Relaxed structures from a DFT study of Ca substituting for Al at the (10-14) twin boundary in corundum Al2O3

They can include metastable forms and reference structures, such as a clean host or a free molecule. Learned potentials proposed many of the starting structures, and made any amorphous part.

A periodic cell (Al95CaO144, charge -1), relaxed in r2SCAN:
240
Lattice="4.7595 6.9977 0 -4.7595 6.9977 0 0 -3.3364 30.8349" pbc="T T T"
Al -1.181 1.936 0.26
Al -1.167 5.435 0.26
Al 3.592 5.435 0.26
Al -1.181 8.934 0.26
O -0.501 3.79 0.677
O -1.847 7.289 0.677
O 2.912 7.289 0.677
O -0.501 10.788 0.677
O 0.314 6.339 1.146
O -2.663 9.838 1.146
O 2.097 9.838 1.146
O 0.315 13.336 1.146
O -0.45 1.81 2.095
O -1.898 5.309 2.095
O 2.861 5.309 2.095
O -0.45 8.808 2.095
Al -1.172 3.632 2.355
Al -1.176 7.131 2.355
Al 3.583 7.131 2.355
Al -1.172 10.63 2.355
Al 1.203 2.271 2.741
Al -3.552 5.77 2.741
Al 1.208 5.77 2.741
Al 1.203 9.269 2.741
O 0.495 4.079 3.046
O -2.843 7.577 3.046
O 1.916 7.577 3.046
O 0.495 11.076 3.046
O -2.105 3.062 3.809
O -0.243 6.561 3.809
O 4.516 6.561 3.809
O -2.105 10.06 3.809
O 0.473 2.091 4.6
O -2.822 5.59 4.6
O 1.937 5.59 4.6
O 0.473 9.089 4.6
Al 1.204 3.904 4.851
Al -3.552 7.403 4.851
Al 1.207 7.403 4.851
Al 1.203 10.902 4.851
Al -1.172 2.517 5.331
Al -1.176 6.016 5.331
Al 3.583 6.016 5.332
Al -1.172 9.515 5.332
O -0.45 4.331 5.576
O -1.898 7.83 5.576
O 2.861 7.829 5.576
O -0.45 11.328 5.576
O 0.282 -0.159 6.356
O -2.631 3.339 6.355
O 2.129 3.34 6.357
O 0.282 6.839 6.356
O -0.446 2.348 7.141
O -1.902 5.848 7.141
O 2.858 5.847 7.142
O -0.447 9.347 7.142
Al -1.174 4.161 7.405
Al -1.174 7.66 7.407
Al 3.586 7.66 7.407
Al -1.175 11.159 7.407
Al 1.206 2.785 7.873
Al -3.555 6.284 7.872
Al 1.204 6.283 7.873
Al 1.207 9.781 7.872
O 0.479 4.594 8.115
O -2.828 8.094 8.114
O 1.932 8.092 8.115
O 0.479 11.592 8.114
O -0.251 0.103 8.905
O -2.097 3.601 8.902
O 2.662 3.602 8.908
O -0.251 7.1 8.905
O 0.48 2.613 9.681
O -2.828 6.112 9.68
O 1.931 6.111 9.683
O 0.479 9.609 9.681
Al 1.208 0.93 9.947
Al -3.557 4.428 9.945
Al 1.207 7.926 9.949
Al 1.205 4.427 9.951
Al -1.174 3.04 10.426
Al -1.177 6.541 10.427
Al 3.584 6.539 10.43
Al -1.172 10.041 10.431
O -0.443 4.853 10.656
O 2.854 8.349 10.655
O -1.904 8.352 10.655
O -0.443 11.849 10.656
O -2.622 3.879 11.442
O 0.273 0.38 11.451
O 2.139 3.879 11.461
O 0.271 7.373 11.454
O -0.459 2.863 12.211
O -1.889 6.366 12.22
O 2.871 6.361 12.219
O -0.459 9.864 12.22
Al -1.184 1.18 12.543
Al -1.165 4.675 12.532
Al -1.174 8.172 12.539
Al 3.588 4.672 12.55
Al 1.2 3.321 12.932
Al -3.566 6.813 12.921
Al 1.201 6.8 12.924
Al 1.215 10.324 12.92
O 1.909 8.632 13.149
O 1.939 1.642 13.161
O -4.274 5.132 13.162
O 0.493 5.12 13.167
O -0.292 0.609 14.101
O -2.058 4.106 14.074
O 2.707 4.104 14.141
O -0.285 7.591 14.119
O 0.548 3.117 14.607
O -2.903 6.684 14.598
O 1.88 6.664 14.597
O 0.525 10.161 14.601
Al 1.231 1.496 14.997
Al -3.516 4.994 15.027
Al 1.187 8.524 15
Al 1.276 5.002 15.076
Al -0.985 3.299 15.587
Al -1.316 6.72 15.578
Al 3.383 6.848 15.586
Al -0.988 10.319 15.631
O -1.948 1.689 15.743
O -0.342 5.055 15.808
O 4.351 5.141 15.828
O -1.921 8.553 15.862
O -2.5 5.527 16.502
O 2.036 5.765 16.706
O 0.288 9.332 16.737
O 0.301 2.286 16.768
O -0.784 0.023 17.305
O 2.871 3.503 17.339
O -0.514 6.94 17.395
O -1.87 3.406 17.474
Al 3.538 5.178 17.721
Al -1.13 8.681 17.739
Al -1.207 1.695 17.759
Al -1.193 5.087 17.757
Ca -3.567 6.66 17.932
Al 1.246 3.019 18.205
Al 1.172 6.48 18.177
Al 1.194 9.996 18.214
O -4.384 4.608 18.473
O 0.457 4.678 18.464
O 1.901 8.187 18.457
O 2.087 1.435 18.589
O -0.247 2.176 19.282
O -2.031 5.619 19.291
O 2.647 5.713 19.261
O -0.242 9.183 19.285
O -2.821 3.185 20.031
O 0.459 6.682 20.023
O 0.465 -0.296 20.132
O 1.936 3.258 20.093
Al -3.564 4.923 20.223
Al 1.215 1.379 20.305
Al 1.201 4.899 20.31
Al 1.197 8.376 20.286
Al -1.177 2.763 20.766
Al -1.186 6.248 20.763
Al 3.588 6.265 20.768
Al -1.176 9.775 20.76
O -1.917 0.949 21.044
O 4.317 4.454 21.049
O -0.429 4.437 21.065
O -1.901 7.948 21.061
O 0.283 1.941 21.83
O -2.63 5.431 21.815
O 2.125 5.458 21.826
O 0.287 8.935 21.82
O -0.457 -0.566 22.634
O -1.904 2.931 22.606
O 2.86 2.938 22.615
O -0.441 6.433 22.605
Al -1.173 1.124 22.845
Al -1.176 4.622 22.839
Al 3.588 4.628 22.842
Al -1.173 8.123 22.838
Al 1.208 2.505 23.313
Al -3.553 6 23.299
Al 1.204 6.004 23.318
Al 1.205 9.502 23.308
O 1.937 0.686 23.598
O -4.283 4.185 23.598
O 0.474 4.187 23.602
O 1.936 7.687 23.601
O -0.256 1.682 24.372
O -2.091 5.179 24.367
O 2.664 5.177 24.373
O -0.256 8.678 24.368
O 0.476 -0.829 25.156
O -2.821 2.673 25.153
O 1.937 2.671 25.154
O 0.473 6.173 25.154
Al 1.203 0.859 25.386
Al -3.551 4.363 25.385
Al 1.209 4.36 25.389
Al 1.204 7.863 25.388
Al -1.173 2.244 25.869
Al -1.175 5.742 25.867
Al 3.585 5.742 25.867
Al -1.174 9.241 25.867
O -1.913 0.427 26.163
O -0.434 3.926 26.164
O 4.325 3.925 26.162
O -1.913 7.424 26.162
O 0.285 1.415 26.899
O -2.632 4.914 26.898
O 2.126 4.914 26.899
O 0.285 8.414 26.898
O -0.426 -1.079 27.714
O -1.922 2.42 27.714
O 2.837 2.42 27.714
O -0.426 5.919 27.714
Al -1.182 0.616 27.957
Al -1.166 4.116 27.957
Al 3.594 4.115 27.957
Al -1.182 7.614 27.957
Al 1.192 1.949 28.411
Al -3.54 5.448 28.411
Al 1.219 5.448 28.412
Al 1.193 8.947 28.411
O 1.932 0.13 28.756
O -4.28 3.629 28.756
O 0.48 3.629 28.756
O 1.932 7.128 28.756
O -0.247 1.268 29.397
O -2.101 4.767 29.397
O 2.659 4.767 29.398
O -0.247 8.266 29.397
O 0.455 -1.496 30.294
O -2.802 2.004 30.293
O 1.957 2.003 30.294
O 0.454 5.502 30.293
Al 1.038 0.305 30.524
Al -3.386 3.804 30.524
Al 1.374 3.803 30.524
Al 1.038 7.303 30.524

A periodic cell (Al95CaO144, charge -1), relaxed in r2SCAN:
240
Lattice="4.7595 6.9977 0 -4.7595 6.9977 0 0 -3.3364 30.8349" pbc="T T T"
Al -1.143 2.006 0.347
Al -1.133 5.504 0.341
Al 3.626 5.503 0.34
Al -1.143 9.004 0.347
O -1.806 7.354 0.749
O 2.953 7.354 0.748
O -0.464 3.858 0.752
O -0.464 10.855 0.752
O -4.404 6.406 1.214
O 0.355 6.407 1.216
O -2.627 9.902 1.213
O 2.133 9.903 1.213
O -0.409 1.879 2.165
O -1.858 5.377 2.164
O 2.902 5.377 2.163
O -0.409 8.877 2.165
Al -1.126 3.705 2.435
Al -1.135 7.2 2.431
Al 3.624 7.201 2.43
Al -1.126 10.703 2.435
Al 1.245 2.342 2.819
Al -3.509 5.84 2.818
Al 1.25 5.84 2.819
Al 1.245 9.338 2.82
O 0.541 4.148 3.112
O -2.8 7.648 3.112
O 1.959 7.647 3.111
O 0.541 11.145 3.114
O -2.061 3.132 3.877
O -0.198 6.63 3.876
O 4.562 6.627 3.87
O -2.06 10.129 3.878
O 0.52 2.163 4.663
O -2.772 5.66 4.664
O 1.985 5.661 4.662
O 0.521 9.159 4.665
Al 1.252 3.977 4.925
Al -3.502 7.475 4.921
Al 1.255 7.474 4.925
Al 1.252 10.974 4.926
Al -1.124 2.595 5.404
Al -1.129 6.089 5.406
Al 3.633 6.083 5.4
Al -1.123 9.586 5.408
O -0.404 4.404 5.636
O -1.849 7.899 5.64
O 2.911 7.903 5.633
O -0.4 11.396 5.64
O 0.334 -0.091 6.405
O -2.581 3.417 6.425
O 2.182 3.409 6.421
O 0.329 6.91 6.421
O -0.398 2.424 7.197
O -1.855 5.921 7.219
O 2.905 5.915 7.19
O -0.396 9.418 7.208
Al -1.122 4.237 7.487
Al -1.118 7.729 7.482
Al 3.631 7.734 7.456
Al -1.119 11.233 7.486
Al 1.255 2.866 7.931
Al -3.517 6.353 7.941
Al 1.262 6.355 7.94
Al 1.257 9.863 7.945
O 0.545 4.67 8.153
O -2.772 8.165 8.173
O 1.977 8.169 8.162
O 0.533 11.665 8.185
O -0.204 0.158 8.912
O -2.048 3.683 8.984
O 2.735 3.673 8.99
O -0.189 7.168 8.973
O 0.549 2.705 9.705
O 2.002 6.175 9.732
O 0.52 9.698 9.742
O -2.776 6.185 9.81
Al 1.268 1.032 9.97
Al -3.496 4.488 10.042
Al 1.289 4.486 10.013
Al 1.256 8.022 10.005
Al -1.099 3.108 10.502
Al -1.054 6.58 10.519
Al 3.626 6.651 10.471
Al -1.112 10.076 10.532
O -0.347 4.875 10.692
O -1.847 8.383 10.735
O 2.828 8.486 10.704
O -0.353 11.949 10.787
O 0.154 0.663 11.317
O 2.207 3.929 11.547
O 0.427 7.456 11.513
O -2.582 3.996 11.599
O -0.401 2.94 12.322
O -1.487 6.382 12.307
O 2.97 6.416 12.306
O -0.395 9.864 12.29
Al -1.098 1.241 12.637
Al -1.064 4.683 12.675
Al 3.606 4.679 12.661
Ca -3.5 6.616 12.68
Al -1.072 8.186 12.657
Al 1.285 3.349 13.045
Al 1.298 6.824 12.993
Al 1.235 10.319 13.07
O 2.074 1.74 13.265
O 0.602 5.135 13.295
O 2.006 8.658 13.276
O 0.399 11.928 13.46
O -0.278 0.678 14.278
O -2.009 4.125 14.254
O 2.742 4.131 14.272
O -0.194 7.605 14.254
O 0.595 3.134 14.728
O 1.971 6.667 14.699
O -2.8 6.665 14.752
O 0.604 10.063 14.777
Al 1.329 1.434 14.93
Al -3.511 5.045 15.14
Al 1.277 5.027 15.143
Al 1.302 8.459 15.074
Al -0.93 3.316 15.717
Al -1.296 6.835 15.732
Al 3.498 6.864 15.709
Al -0.939 10.306 15.719
O -1.893 8.64 15.95
O -1.911 1.638 15.996
O -0.369 5.136 15.957
O 4.384 5.12 15.997
O 0.242 2.484 16.93
O -2.591 5.893 16.898
O 2.161 5.91 16.858
O 0.255 9.441 16.941
O -0.42 0.044 17.515
O -1.915 3.538 17.547
O 2.848 3.536 17.533
O -0.423 7.032 17.518
Al -1.155 1.736 17.847
Al -1.174 5.201 17.85
Al 3.592 5.208 17.826
Al -1.158 8.724 17.847
Al 1.22 3.072 18.293
Al -3.547 6.562 18.287
Al 1.218 6.561 18.283
Al 1.219 10.068 18.305
O 1.962 1.254 18.575
O -4.295 4.762 18.594
O 0.47 4.765 18.586
O 1.966 8.248 18.586
O -0.248 2.249 19.403
O -2.078 5.754 19.39
O 2.681 5.755 19.372
O -0.251 9.244 19.404
O 0.482 -0.248 20.132
O -2.811 3.249 20.14
O 1.95 3.25 20.134
O 0.483 6.746 20.134
Al 1.212 1.439 20.381
Al -3.541 4.941 20.383
Al 1.218 4.94 20.379
Al 1.212 8.433 20.383
Al -1.165 2.819 20.868
Al -1.162 6.321 20.863
Al 3.596 6.32 20.855
Al -1.166 9.818 20.867
O -1.9 1.002 21.146
O -0.427 4.503 21.144
O 4.331 4.505 21.143
O -1.901 8.002 21.146
O 0.3 1.992 21.919
O -2.622 5.493 21.915
O 2.138 5.493 21.91
O 0.3 8.989 21.92
O -0.429 -0.509 22.693
O -1.888 2.991 22.695
O 2.871 2.993 22.694
O -0.43 6.49 22.694
Al -1.157 1.178 22.936
Al -1.158 4.679 22.935
Al 3.603 4.681 22.933
Al -1.158 8.178 22.936
Al 1.222 2.558 23.406
Al -3.539 6.058 23.405
Al 1.221 6.057 23.403
Al 1.222 9.555 23.406
O 1.954 0.743 23.686
O -4.268 4.242 23.684
O 0.492 4.242 23.683
O 1.954 7.74 23.685
O -0.238 1.738 24.455
O -2.074 5.237 24.454
O 2.686 5.237 24.453
O -0.238 8.736 24.456
O 0.492 -0.769 25.233
O -2.802 2.729 25.233
O 1.958 2.73 25.233
O 0.492 6.228 25.233
Al 1.224 0.918 25.478
Al -3.531 4.417 25.477
Al 1.228 4.417 25.476
Al 1.224 7.915 25.477
Al -1.153 2.301 25.957
Al -1.155 5.799 25.957
Al 3.604 5.799 25.956
Al -1.153 9.299 25.958
O -1.891 0.485 26.242
O -0.414 3.984 26.242
O 4.345 3.984 26.242
O -1.891 7.483 26.242
O 0.309 1.475 26.979
O -2.611 4.974 26.977
O 2.148 4.974 26.977
O 0.309 8.472 26.979
O -0.401 -1.02 27.789
O -1.897 2.479 27.788
O 2.862 2.479 27.788
O -0.402 5.978 27.789
Al -1.156 0.674 28.043
Al -1.14 4.173 28.043
Al 3.62 4.173 28.043
Al -1.156 7.672 28.043
Al 1.22 2.01 28.495
Al -3.517 5.508 28.497
Al 1.243 5.508 28.496
Al 1.22 9.008 28.496
O 1.96 0.191 28.831
O -4.255 3.69 28.831
O 0.505 3.69 28.831
O 1.96 7.189 28.831
O -0.217 1.329 29.473
O -2.076 4.825 29.471
O 2.683 4.825 29.47
O -0.218 8.327 29.473
O 0.484 -1.43 30.363
O -2.768 2.068 30.364
O 1.991 2.068 30.364
O 0.484 5.567 30.364
Al 1.074 0.368 30.606
Al -3.352 3.867 30.607
Al 1.408 3.868 30.607
Al 1.074 7.365 30.606

A periodic cell (Al95CaO144, charge -1), relaxed in r2SCAN:
240
Lattice="4.7595 6.9977 0 -4.7595 6.9977 0 0 -3.3364 30.8349" pbc="T T T"
Al -1.095 1.951 0.328
Al -1.087 5.448 0.323
Al 3.673 5.448 0.323
Al -1.095 8.948 0.328
O -0.414 3.805 0.734
O -1.761 7.301 0.731
O 2.998 7.301 0.731
O -0.414 10.803 0.734
O -4.357 6.354 1.2
O 0.402 6.354 1.2
O -2.579 9.849 1.194
O 2.181 9.85 1.195
O -0.362 1.829 2.15
O -1.81 5.328 2.15
O 2.95 5.328 2.15
O -0.362 8.827 2.15
Al -1.078 3.655 2.417
Al -1.087 7.151 2.413
Al 3.672 7.151 2.413
Al -1.078 10.653 2.417
Al 1.293 2.295 2.8
Al -3.462 5.795 2.801
Al 1.298 5.795 2.801
Al 1.293 9.293 2.8
O 0.588 4.103 3.098
O -2.753 7.602 3.098
O 2.007 7.602 3.098
O 0.588 11.101 3.098
O -2.013 3.089 3.862
O -0.151 6.587 3.863
O 4.609 6.587 3.862
O -2.012 10.086 3.862
O 0.567 2.122 4.651
O -2.727 5.621 4.653
O 2.032 5.622 4.653
O 0.568 9.12 4.652
Al 1.299 3.936 4.908
Al -3.456 7.435 4.91
Al 1.304 7.435 4.909
Al 1.299 10.933 4.909
Al -1.076 2.554 5.39
Al -1.082 6.053 5.391
Al 3.678 6.053 5.391
Al -1.077 9.55 5.39
O -0.354 4.367 5.626
O -1.801 7.865 5.627
O 2.958 7.865 5.626
O -0.354 11.365 5.627
O 0.382 -0.12 6.411
O -2.533 3.379 6.409
O 2.227 3.376 6.405
O 0.38 6.879 6.411
O -0.346 2.391 7.191
O -1.801 5.89 7.196
O 2.958 5.891 7.194
O -0.344 9.388 7.194
Al -1.073 4.204 7.463
Al -1.071 7.703 7.466
Al 3.687 7.705 7.463
Al -1.071 11.202 7.462
Al 1.31 2.828 7.927
Al -3.452 6.329 7.934
Al 1.306 6.337 7.932
Al 1.307 9.832 7.932
O 0.582 4.645 8.162
O -2.723 8.137 8.168
O 2.032 8.143 8.165
O 0.582 11.638 8.168
O 2.768 3.647 8.947
O -0.144 0.152 8.958
O -1.995 3.653 8.958
O -0.148 7.156 8.966
O 0.581 2.661 9.72
O -2.724 6.164 9.739
O 2.034 6.17 9.731
O 0.58 9.665 9.746
Al 1.318 0.985 10.011
Al -3.447 4.477 10.013
Al 1.306 4.481 9.987
Al 1.314 7.986 10.014
Al -1.06 3.104 10.484
Al -1.071 6.604 10.494
Al 3.687 6.615 10.474
Al -1.077 10.088 10.49
O -0.337 4.913 10.703
O -1.801 8.409 10.721
O 2.974 8.417 10.688
O -0.34 11.91 10.704
O 0.399 0.442 11.523
O -2.505 3.929 11.508
O 2.234 3.921 11.457
O 0.379 7.443 11.525
O 2.99 6.456 12.244
O -0.314 2.924 12.271
O -1.787 6.436 12.267
O -0.349 9.921 12.326
Al 3.705 4.769 12.532
Al -1.048 1.246 12.596
Al -1.068 4.745 12.589
Al -1.064 8.226 12.635
Al 1.34 3.403 12.984
Al -3.445 6.832 12.996
Al 1.348 6.904 12.983
Al 1.369 10.36 13.029
O -4.17 5.159 13.209
O 0.517 5.268 13.237
O 2.053 8.667 13.198
O 2.066 1.703 13.31
O 2.655 4.375 13.924
O -1.851 4.144 14.128
O -0.18 0.66 14.182
O -0.249 7.771 14.285
O -2.784 6.611 14.648
O 0.72 3.207 14.722
O 1.916 6.752 14.707
O 0.895 10.241 14.764
Al 1.247 5.096 15.034
Al 1.233 1.47 15.144
Al -3.489 5.014 15.133
Al 1.272 8.55 15.218
Ca -1.138 10.163 15.422
Al -0.897 3.32 15.651
Al -1.323 6.742 15.733
Al 3.485 6.812 15.678
O -1.796 1.609 15.921
O -0.354 5.112 15.915
O 4.407 5.253 15.852
O -2.057 8.326 16.164
O 0.339 2.36 16.832
O -2.586 5.752 16.819
O 2.181 5.798 16.798
O 0.405 9.137 16.833
O -0.395 -0.023 17.52
O -1.837 3.441 17.501
O 2.927 3.406 17.629
O -0.414 6.885 17.56
Al -1.092 1.656 17.807
Al -1.133 5.116 17.835
Al 3.628 5.094 17.759
Al -1.122 8.606 17.808
Al -3.521 6.462 18.246
Al 1.264 9.93 18.23
Al 1.288 2.958 18.284
Al 1.259 6.45 18.256
O -4.247 4.641 18.504
O 0.516 4.645 18.549
O 1.993 1.138 18.604
O 2.039 8.138 18.552
O 2.721 5.651 19.327
O -0.183 9.137 19.346
O -0.196 2.166 19.354
O -2.05 5.644 19.352
O 0.52 -0.366 20.1
O -2.76 3.146 20.091
O 1.988 3.144 20.139
O 0.534 6.641 20.107
Al -3.498 4.83 20.336
Al 1.267 4.834 20.347
Al 1.268 8.331 20.341
Al 1.261 1.326 20.355
Al -1.117 2.724 20.827
Al -1.117 6.219 20.826
Al 3.636 6.217 20.811
Al -1.113 9.715 20.818
O -1.847 0.905 21.109
O -0.382 4.407 21.109
O 4.378 4.399 21.098
O -1.845 7.9 21.118
O 0.345 1.89 21.885
O -2.575 5.394 21.877
O 2.189 5.397 21.876
O 0.352 8.894 21.878
O -0.382 -0.607 22.658
O -1.84 2.897 22.659
O 2.924 2.895 22.666
O -0.381 6.394 22.663
Al -1.108 1.082 22.899
Al -1.111 4.586 22.9
Al 3.651 4.585 22.896
Al -1.107 8.085 22.901
Al 1.272 2.466 23.369
Al -3.491 5.966 23.367
Al 1.271 5.966 23.368
Al 1.271 9.464 23.367
O 2.003 0.651 23.654
O -4.219 4.151 23.651
O 0.54 4.151 23.651
O 2.003 7.649 23.652
O -0.189 1.649 24.423
O -2.026 5.148 24.423
O 2.734 5.148 24.421
O -0.187 8.646 24.423
O 0.541 -0.856 25.202
O -2.752 2.644 25.202
O 2.006 2.643 25.204
O 0.541 6.142 25.202
Al 1.273 0.832 25.445
Al -3.482 4.332 25.444
Al 1.277 4.332 25.444
Al 1.273 7.83 25.445
Al -1.104 2.219 25.924
Al -1.107 5.718 25.924
Al 3.652 5.717 25.923
Al -1.104 9.217 25.924
O -1.842 0.403 26.214
O -0.365 3.902 26.214
O 4.394 3.902 26.213
O -1.842 7.401 26.214
O 0.358 1.396 26.95
O -2.563 4.895 26.948
O 2.197 4.895 26.948
O 0.358 8.394 26.95
O -0.353 -1.096 27.761
O -1.849 2.403 27.761
O 2.911 2.403 27.761
O -0.353 5.902 27.762
Al -1.106 0.599 28.014
Al -1.093 4.098 28.014
Al 3.667 4.098 28.014
Al -1.106 7.597 28.014
Al 1.267 1.939 28.465
Al -3.468 5.437 28.467
Al 1.292 5.437 28.467
Al 1.267 8.937 28.466
O 2.01 0.12 28.809
O -4.209 3.619 28.809
O 0.551 3.619 28.809
O 2.01 7.118 28.809
O -0.167 1.256 29.446
O -2.031 4.752 29.444
O 2.729 4.752 29.444
O -0.166 8.253 29.446
O 0.53 -1.493 30.345
O -2.72 2.005 30.346
O 2.04 2.005 30.346
O 0.53 5.505 30.345
Al 1.121 0.306 30.579
Al -3.304 3.806 30.581
Al 1.456 3.806 30.581
Al 1.12 7.304 30.579

A periodic cell (Al95CaO144, charge -1), relaxed in r2SCAN:
240
Lattice="4.7595 6.9977 0 -4.7595 6.9977 0 0 -3.3364 30.8349" pbc="T T T"
Al -1.258 1.96 0.08
Al -1.245 5.456 0.068
Al 3.514 5.456 0.068
Al -1.258 8.958 0.08
O -0.574 3.811 0.489
O -1.91 7.302 0.48
O 2.849 7.302 0.48
O -0.574 10.809 0.489
O -2.734 9.849 0.947
O 2.025 9.849 0.947
O 0.246 6.359 0.958
O 0.247 13.357 0.958
O -0.512 1.821 1.897
O -1.962 5.319 1.897
O 2.797 5.318 1.896
O -0.512 8.819 1.897
Al -1.227 3.647 2.171
Al -1.231 7.138 2.163
Al 3.529 7.138 2.163
Al -1.227 10.645 2.171
Al 1.144 2.273 2.553
Al -3.61 5.774 2.554
Al 1.149 5.775 2.554
Al 1.144 9.271 2.553
O 0.442 4.08 2.849
O -2.898 7.58 2.847
O 1.862 7.579 2.847
O 0.442 11.078 2.849
O -2.157 3.059 3.61
O -0.294 6.556 3.609
O 4.466 6.556 3.609
O -2.157 10.057 3.61
O 0.426 2.082 4.394
O -2.868 5.582 4.398
O 1.891 5.582 4.398
O 0.426 9.08 4.395
Al 1.161 3.897 4.659
Al -3.595 7.396 4.659
Al 1.164 7.396 4.66
Al 1.161 10.894 4.66
Al -1.217 2.501 5.135
Al -1.22 6.002 5.136
Al 3.539 6.001 5.136
Al -1.217 9.499 5.135
O -0.493 4.315 5.371
O -1.938 7.812 5.371
O 2.821 7.812 5.371
O -0.492 11.313 5.372
O 2.093 3.316 6.149
O 0.245 -0.18 6.152
O -2.668 3.316 6.151
O 0.245 6.818 6.155
O -0.479 2.322 6.931
O -1.934 5.821 6.935
O 2.825 5.821 6.934
O -0.478 9.32 6.932
Al -1.203 4.136 7.208
Al -1.2 7.634 7.211
Al 3.557 7.634 7.21
Al -1.203 11.134 7.207
Al 1.177 2.752 7.669
Al -3.586 6.252 7.67
Al 1.176 6.252 7.675
Al 1.178 9.742 7.671
O 0.455 4.56 7.9
O -2.855 8.06 7.904
O 1.905 8.055 7.908
O 0.453 11.558 7.905
O -0.275 0.062 8.697
O -2.124 3.559 8.692
O 2.64 3.562 8.694
O -0.271 7.063 8.702
O 0.46 2.565 9.46
O -2.849 6.072 9.467
O 1.91 6.065 9.474
O 0.46 9.562 9.464
Al 1.193 0.889 9.742
Al -3.574 4.385 9.736
Al 1.187 4.38 9.748
Al 1.187 7.881 9.764
Al -1.192 2.991 10.217
Al -1.19 6.488 10.219
Al 3.561 6.489 10.223
Al -1.189 9.986 10.217
O -0.467 4.801 10.417
O -1.91 8.296 10.439
O 2.838 8.295 10.443
O -0.457 11.801 10.446
O 0.255 0.315 11.238
O -2.642 3.844 11.229
O 2.128 3.812 11.232
O 0.272 7.307 11.276
O -0.477 2.804 11.972
O -1.893 6.303 11.995
O 2.862 6.296 12.012
O -0.43 9.796 11.983
Al -1.189 1.124 12.335
Al -1.173 4.613 12.316
Al 3.57 4.589 12.321
Al -1.158 8.121 12.332
Al -3.55 6.718 12.665
Al 1.211 10.298 12.721
Al 1.193 3.304 12.755
Al 1.204 6.649 12.755
O 1.909 1.548 12.909
O 0.459 5.038 12.917
O 1.92 8.618 12.93
O -4.305 5.076 12.974
O 2.769 3.873 13.808
O -0.313 0.52 13.921
O -2.11 4.074 13.857
O -0.319 7.588 13.959
O 0.39 2.938 14.344
O -2.885 6.6 14.374
O 1.923 6.709 14.411
O 0.561 10.111 14.452
Al 1.207 1.394 14.636
Al 1.252 8.427 14.668
Al -3.633 5.008 14.84
Al -1.077 3.322 15.328
Ca 1.319 4.783 15.308
Al -1.007 10.271 15.341
Al -1.416 6.818 15.456
Al 3.38 6.9 15.458
O 4.2 5.139 15.633
O -2.054 8.635 15.647
O -2.001 1.709 15.652
O -0.771 5.099 15.734
O -2.825 5.982 16.607
O 0.072 2.661 16.668
O 2.12 6.212 16.747
O 0.055 9.534 16.66
O -0.494 0.161 17.21
O 2.625 3.647 17.212
O -0.589 7.087 17.223
O -2.148 3.561 17.349
Al -1.383 5.207 17.541
Al -1.325 1.838 17.565
Al 3.426 5.289 17.612
Al -1.337 8.778 17.552
Al 1.06 -0.359 18.027
Al 1.042 3.142 18.066
Al 1.032 6.669 18.066
Al 1.014 10.117 18.058
O 1.805 1.334 18.31
O -4.478 4.825 18.34
O 0.312 4.852 18.31
O 1.792 8.334 18.352
O -0.406 2.308 19.144
O -2.245 5.811 19.111
O -0.431 9.306 19.128
O 2.53 5.802 19.166
O 0.325 -0.19 19.878
O -2.988 3.306 19.918
O 1.789 3.309 19.879
O 0.319 6.815 19.883
Al 1.052 1.492 20.128
Al -3.702 4.996 20.124
Al 1.067 5.003 20.128
Al 1.061 8.5 20.137
Al -1.329 2.87 20.611
Al 3.433 2.868 20.61
Al -1.327 6.365 20.594
Al 3.446 6.369 20.622
O -2.052 1.052 20.898
O 4.178 4.548 20.898
O -0.583 4.553 20.878
O -2.058 8.048 20.883
O 0.148 2.036 21.665
O -2.774 5.539 21.654
O 1.983 5.535 21.669
O 0.141 9.028 21.666
O -0.579 -0.47 22.443
O -2.037 3.031 22.446
O 2.718 3.026 22.44
O -0.582 6.525 22.439
Al -1.306 1.22 22.683
Al -1.304 4.719 22.676
Al 3.452 4.712 22.681
Al -1.308 8.211 22.678
Al 1.072 -0.913 23.151
Al 1.072 2.586 23.153
Al 1.068 6.087 23.154
Al 1.072 9.584 23.152
O 1.807 0.769 23.429
O -4.414 4.27 23.429
O 0.344 4.27 23.428
O 1.806 7.769 23.431
O -0.381 1.76 24.202
O -2.218 5.259 24.198
O 2.542 5.257 24.203
O -0.383 8.758 24.2
O 0.351 -0.753 24.98
O -2.944 2.746 24.982
O 1.816 2.745 24.98
O 0.351 6.246 24.98
Al 1.086 0.933 25.221
Al -3.67 4.434 25.221
Al 1.09 4.433 25.221
Al 1.086 7.932 25.221
Al -1.295 2.309 25.705
Al -1.295 5.807 25.703
Al 3.466 5.807 25.704
Al -1.295 9.307 25.704
O -2.028 0.493 25.986
O -0.551 3.991 25.985
O 4.208 3.99 25.986
O -2.028 7.49 25.985
O 0.173 1.475 26.725
O -2.745 4.976 26.721
O 2.014 4.976 26.723
O 0.173 8.473 26.725
O -0.533 -1.023 27.536
O -2.029 2.476 27.534
O 2.731 2.476 27.534
O -0.533 5.975 27.536
Al -1.287 0.67 27.786
Al -1.266 4.168 27.785
Al 3.494 4.168 27.785
Al -1.288 7.668 27.786
Al 1.089 1.996 28.24
Al -3.647 5.491 28.243
Al 1.113 5.491 28.243
Al 1.089 8.993 28.24
O 1.827 0.175 28.569
O -4.378 3.674 28.569
O 0.381 3.674 28.57
O 1.827 7.173 28.569
O -0.35 1.319 29.221
O -2.197 4.812 29.217
O 2.563 4.812 29.218
O -0.35 8.317 29.221
O 0.368 -1.462 30.101
O -2.891 2.035 30.104
O 1.868 2.034 30.104
O 0.369 5.536 30.101
Al 0.962 0.334 30.347
Al 0.962 7.332 30.347
Al -3.466 3.835 30.351
Al 1.294 3.835 30.351
